Relaxed structures from a DFT study of Sn(NMe2)4 adsorbed on amorphous InGaZnO4 with 6.9 OH per nm²

They can include metastable forms and reference structures, such as a clean host or a free molecule. Learned potentials proposed many of the starting structures, and made any amorphous part.

A slab (C8Ga12H38In12N4O55SnZn12), relaxed in r2SCAN+rVV10 with the first 49 atoms held:
142
Lattice="10.829 0 0 0.3179 10.7511 0 0 0 36" pbc="T T F"
H 6.159 1.301 5.038
H 9.985 6.903 5
O 6.706 1.677 5.732
H 1.831 8.44 5.737
O 10.09 6.826 5.95
O 8.868 9.608 6.05
H 6.772 5.285 6.134
O 2.513 8.651 6.381
H 3.297 10.146 6.561
Zn 3.717 7.121 6.902
Zn 6.086 3.032 7.03
O 6.423 4.947 6.963
O 2.601 5.678 7.016
In 7.698 0.346 7.124
Zn 0.766 6.134 7.088
Ga 9.493 8.29 7.071
O 3.888 10.652 7.162
O 5.386 7.717 7.442
O 4.489 2.702 8.114
O 0.259 7.92 8.051
O 1.716 3.176 8.243
Zn 1.709 9.127 8.236
Ga 4.83 9.322 8.173
O 7.258 2.042 8.269
In 2.622 1.39 8.402
H 9.552 5.044 8.396
O 10.501 5.272 8.447
O 8.415 7.617 8.45
O 6.345 10.305 8.376
In 3.377 4.463 8.578
In 6.727 6.307 8.645
O 9.246 10.389 8.787
O 0.994 0.127 8.881
O 3.435 8.629 9.243
In 5.629 1.426 9.6
O 8.09 4.944 9.619
O 4.987 5.459 9.582
Ga 10.218 0.599 9.681
O 9.913 2.411 9.734
Zn 8.079 2.971 9.749
In 10.23 7.105 9.838
In 7.68 9.351 9.783
In 0.573 3.853 9.89
O 3.678 0.929 10.12
O 2.184 5.177 10.183
Zn 4.381 7.154 10.381
O 6.287 7.765 10.385
O 6.467 2.804 10.964
Zn 2.419 8.977 10.968
O 0.568 8.499 10.878
O 6.609 0.089 10.964
O 1.532 2.363 11.121
O 10.373 5.508 11.208
Zn 5.681 4.577 11.292
O 9.981 0.349 11.53
Ga 8.671 4.902 11.494
O 8.776 8.313 11.472
Ga 2.901 1.185 11.857
O 3.331 7.325 11.913
Ga 7.118 7.527 12.047
Ga 10.297 9.344 12.085
O 7.182 5.71 12.238
In 2.332 5.429 12.268
O 3.071 10.096 12.319
O 8.873 3.271 12.362
In 10.754 2.222 12.476
In 6.657 1.34 12.557
O 4.268 4.597 12.652
O 4.496 1.599 12.825
Zn 4.154 8.623 13.141
O 6.068 8.434 13.222
O 1.658 1.339 13.442
O 1.032 4.077 13.53
Ga 4.701 3.183 13.714
O 1.345 6.631 13.766
O 10.866 9.598 13.827
O 6.579 3.018 13.936
O 7.559 0.047 13.951
H 1.887 7.298 14.232
Zn 1.962 10.301 14.173
Ga 8.412 3.335 14.313
O 9.856 2.112 14.506
O 9.211 4.987 14.584
H 6.486 5.327 14.591
Ga 7.009 9.289 14.567
Zn 9.347 0.292 14.66
Ga 0.267 5.394 14.722
O 2.982 8.705 14.743
O 8.361 8.109 14.917
In 1.588 2.574 15.087
O 3.696 3.073 15.268
Zn 10.352 8.482 15.331
O 6.703 5.708 15.455
H 3.513 8.854 15.536
Ga 8.542 6.414 15.617
H 5.403 10.519 15.768
H 4.54 6.458 15.884
O 5.768 9.634 15.866
O 1.544 0.697 16.037
H 4.013 3.732 15.97
O 10.44 6.72 15.951
H 7.388 1.005 16.109
H 5.956 2.015 16.129
O 1.053 4.325 16.151
H 2.943 5.886 16.394
O 10.135 10.17 16.39
H 0.735 0.44 16.503
N 7.765 3.057 16.496
C 6.916 1.848 16.617
C 3.974 6.053 16.721
H 9.453 1.897 17.002
H 9.727 3.631 16.965
H 0.787 4.526 17.05
H 6.378 7.722 17.144
H 9.444 10.114 17.055
N 4.555 4.777 17.162
C 9.014 2.863 17.262
Sn 6.631 4.655 17.338
H 3.953 6.799 17.529
N 7.953 6.35 17.578
H 7.888 8.465 17.649
H 6.738 1.562 17.658
C 7.222 7.613 17.822
H 2.816 3.893 17.927
H 8.867 2.908 18.344
C 3.8 4.218 18.281
H 9.572 5.291 18.429
H 9.732 7.048 18.448
C 9.027 6.222 18.571
H 4.31 3.348 18.697
H 6.87 7.67 18.856
H 3.643 4.945 19.088
H 7.357 2.108 19.424
N 6.769 4.136 19.36
H 8.62 6.229 19.586
H 5.956 6.048 19.748
C 6.827 2.851 20.014
H 5.831 2.438 20.254
C 6.186 5.11 20.258
H 5.247 4.756 20.714
H 7.368 2.943 20.969
H 6.871 5.347 21.089

A slab (C8Ga12H38In12N4O55SnZn12), relaxed in r2SCAN+rVV10 with the first 49 atoms held:
142
Lattice="10.829 0 0 0.3179 10.7511 0 0 0 36" pbc="T T F"
H 6.159 1.301 5.038
H 9.985 6.903 5
O 6.706 1.677 5.732
H 1.831 8.44 5.737
O 10.09 6.826 5.95
O 8.868 9.608 6.05
H 6.772 5.285 6.134
O 2.513 8.651 6.381
H 3.297 10.146 6.561
Zn 3.717 7.121 6.902
Zn 6.086 3.032 7.03
O 6.423 4.947 6.963
O 2.601 5.678 7.016
In 7.698 0.346 7.124
Zn 0.766 6.134 7.088
Ga 9.493 8.29 7.071
O 3.888 10.652 7.162
O 5.386 7.717 7.442
O 4.489 2.702 8.114
O 0.259 7.92 8.051
O 1.716 3.176 8.243
Zn 1.709 9.127 8.236
Ga 4.83 9.322 8.173
O 7.258 2.042 8.269
In 2.622 1.39 8.402
H 9.552 5.044 8.396
O 10.501 5.272 8.447
O 8.415 7.617 8.45
O 6.345 10.305 8.376
In 3.377 4.463 8.578
In 6.727 6.307 8.645
O 9.246 10.389 8.787
O 0.994 0.127 8.881
O 3.435 8.629 9.243
In 5.629 1.426 9.6
O 8.09 4.944 9.619
O 4.987 5.459 9.582
Ga 10.218 0.599 9.681
O 9.913 2.411 9.734
Zn 8.079 2.971 9.749
In 10.23 7.105 9.838
In 7.68 9.351 9.783
In 0.573 3.853 9.89
O 3.678 0.929 10.12
O 2.184 5.177 10.183
Zn 4.381 7.154 10.381
O 6.287 7.765 10.385
O 6.467 2.804 10.964
Zn 2.419 8.977 10.968
O 0.557 8.515 10.871
O 6.565 0.062 10.985
O 1.524 2.357 11.138
O 10.403 5.557 11.212
Zn 5.675 4.557 11.308
Ga 8.682 5 11.424
O 9.962 0.35 11.523
O 8.75 8.323 11.486
Ga 2.881 1.198 11.856
O 3.312 7.331 11.905
Ga 7.091 7.543 12.066
Ga 10.281 9.347 12.086
O 8.926 3.346 12.194
O 7.195 5.722 12.237
In 2.348 5.411 12.273
O 3.045 10.116 12.31
In 10.746 2.184 12.5
In 6.512 1.25 12.615
O 4.298 4.624 12.689
O 4.426 1.66 12.868
Zn 4.109 8.638 13.133
O 6.013 8.369 13.281
O 1.601 1.317 13.486
O 1.003 4.056 13.497
Ga 4.691 3.229 13.825
O 10.8 9.576 13.83
O 1.438 6.517 13.863
O 6.586 2.957 13.973
Ga 8.379 3.379 13.983
O 7.68 10.743 14.095
Zn 1.866 10.275 14.154
H 1.865 7.283 14.28
O 9.634 2.075 14.398
O 9.122 4.909 14.662
Ga 0.229 5.311 14.735
Ga 6.916 9.178 14.687
Zn 9.157 0.287 14.771
O 3 8.797 14.772
H 6.07 5.569 14.969
O 8.289 8.017 15.009
In 1.815 2.615 15.062
O 3.75 3.261 15.371
H 4.034 6.351 15.369
Zn 10.261 8.489 15.375
H 3.642 9.043 15.457
Ga 8.528 6.331 15.723
O 6.596 5.737 15.76
O 10.441 6.688 15.89
O 5.633 9.405 15.988
O 1.432 0.762 16.095
O 0.768 4.085 16.198
H 6.897 2.105 16.304
H 2.562 6.445 16.344
H 5.673 10.31 16.314
C 3.652 6.404 16.387
O 10.042 10.148 16.415
H 3.984 4.386 16.456
H 8.235 3.209 16.642
H 10.792 3.721 16.582
H 10.898 10.587 16.577
H 2.062 0.552 16.792
H 4.025 7.319 16.846
C 7.498 2.549 17.111
N 4.073 5.202 17.145
H 8.056 1.742 17.605
N 8.195 6.163 17.695
H 7.323 8.102 17.701
H 2.138 4.764 17.824
Sn 6.213 5.213 17.752
H 4.94 2.069 17.978
H 9.059 8.071 18.042
N 6.707 3.277 18.09
H 9.239 4.383 18.167
H 10.225 5.864 18.169
C 8.114 7.547 18.214
C 3.129 4.929 18.251
C 9.25 5.441 18.428
C 5.701 2.422 18.695
H 3.445 4.043 18.796
H 3.1 5.768 18.942
H 4.532 7.557 18.927
H 6.189 1.536 19.122
H 7.907 7.541 19.287
H 5.196 2.943 19.511
H 9.091 5.519 19.507
N 5.679 5.923 19.6
C 5.063 7.212 19.815
H 5.791 7.996 20.081
H 6.966 4.553 20.535
H 4.335 7.159 20.639
C 6.476 5.507 20.735
H 7.252 6.24 21.015
H 5.833 5.375 21.617

A slab (C8Ga12H38In12N4O55SnZn12), relaxed in r2SCAN+rVV10 with the first 49 atoms held:
142
Lattice="10.829 0 0 0.3179 10.7511 0 0 0 36" pbc="T T F"
H 6.159 1.301 5.038
H 9.985 6.903 5
O 6.706 1.677 5.732
H 1.831 8.44 5.737
O 10.09 6.826 5.95
O 8.868 9.608 6.05
H 6.772 5.285 6.134
O 2.513 8.651 6.381
H 3.297 10.146 6.561
Zn 3.717 7.121 6.902
Zn 6.086 3.032 7.03
O 6.423 4.947 6.963
O 2.601 5.678 7.016
In 7.698 0.346 7.124
Zn 0.766 6.134 7.088
Ga 9.493 8.29 7.071
O 3.888 10.652 7.162
O 5.386 7.717 7.442
O 4.489 2.702 8.114
O 0.259 7.92 8.051
O 1.716 3.176 8.243
Zn 1.709 9.127 8.236
Ga 4.83 9.322 8.173
O 7.258 2.042 8.269
In 2.622 1.39 8.402
H 9.552 5.044 8.396
O 10.501 5.272 8.447
O 8.415 7.617 8.45
O 6.345 10.305 8.376
In 3.377 4.463 8.578
In 6.727 6.307 8.645
O 9.246 10.389 8.787
O 0.994 0.127 8.881
O 3.435 8.629 9.243
In 5.629 1.426 9.6
O 8.09 4.944 9.619
O 4.987 5.459 9.582
Ga 10.218 0.599 9.681
O 9.913 2.411 9.734
Zn 8.079 2.971 9.749
In 10.23 7.105 9.838
In 7.68 9.351 9.783
In 0.573 3.853 9.89
O 3.678 0.929 10.12
O 2.184 5.177 10.183
Zn 4.381 7.154 10.381
O 6.287 7.765 10.385
O 6.467 2.804 10.964
Zn 2.419 8.977 10.968
O 0.552 8.542 10.833
O 6.533 0.038 10.977
O 1.503 2.361 11.208
O 10.418 5.529 11.187
Zn 5.683 4.564 11.252
Ga 8.692 5.008 11.411
O 9.977 0.309 11.539
O 8.757 8.306 11.497
Ga 2.874 1.217 11.865
O 3.331 7.377 11.927
O 8.992 3.319 12.113
Ga 7.083 7.543 12.056
Ga 10.321 9.296 12.14
O 7.165 5.712 12.164
In 2.316 5.508 12.252
O 2.935 10.173 12.347
In 6.486 1.15 12.638
In 10.743 2.075 12.551
O 4.278 4.668 12.623
O 4.417 1.67 12.843
Zn 4.061 8.705 13.203
O 0.866 6.813 13.333
O 5.986 8.324 13.29
O 1.576 1.492 13.705
Ga 4.766 3.281 13.685
O 1.226 4.241 13.662
Ga 8.306 3.416 13.83
O 6.586 2.868 13.919
H 1.359 7.437 13.89
O 10.764 9.552 13.911
O 7.692 10.631 14.065
O 8.976 5.11 14.231
Zn 1.86 10.431 14.344
O 9.464 2.065 14.378
Ga 10.854 5.428 14.418
H 5.831 6.023 14.395
Ga 6.912 9.102 14.713
Zn 9.142 0.221 14.784
O 2.91 8.838 14.788
O 8.27 7.879 15.05
O 6.18 5.622 15.202
O 3.916 3.133 15.313
In 1.735 2.861 15.359
Ga 7.928 6.115 15.443
Zn 10.198 8.313 15.45
H 3.514 8.94 15.54
H 9.989 3.089 15.583
H 2.553 6.064 15.818
O 10.629 3.763 15.916
H 4.17 3.879 15.871
O 10.791 6.512 15.928
O 5.604 9.341 15.953
O 1.448 0.884 16.214
O 9.892 10.014 16.423
H 5.716 10.173 16.42
H 3.912 5.404 16.746
H 8.044 3.466 16.809
C 2.835 5.627 16.778
H 10.702 10.429 16.754
H 1.911 0.663 17.028
N 2.014 4.447 17.095
N 8.407 5.515 17.236
H 6.606 4.385 17.295
C 7.678 4.252 17.476
H 2.712 6.409 17.538
Sn 10.715 5.142 17.578
H 10.64 2.03 17.677
H 3.589 3.284 17.926
H 8.364 7.498 17.99
H 10.348 8.278 17.962
H 6.816 6.642 18.095
C 2.633 3.736 18.225
C 7.903 6.53 18.19
H 1.278 8.331 18.17
H 7.829 3.911 18.5
H 9.161 1.908 18.641
C 10.208 2.264 18.65
H 1.971 2.949 18.587
C 0.328 8.005 18.637
N 10.317 3.665 18.962
N 0.292 6.605 18.976
H 2.842 4.407 19.064
H 8.139 6.242 19.217
H 10.734 1.649 19.4
H 11.023 8.613 19.544
H 2.25 6.607 19.834
C 1.209 6.312 20.056
C 9.752 3.961 20.256
H 1.206 5.249 20.295
H 8.713 3.596 20.355
H 9.749 5.034 20.448
H 0.913 6.859 20.964
H 10.325 3.476 21.063
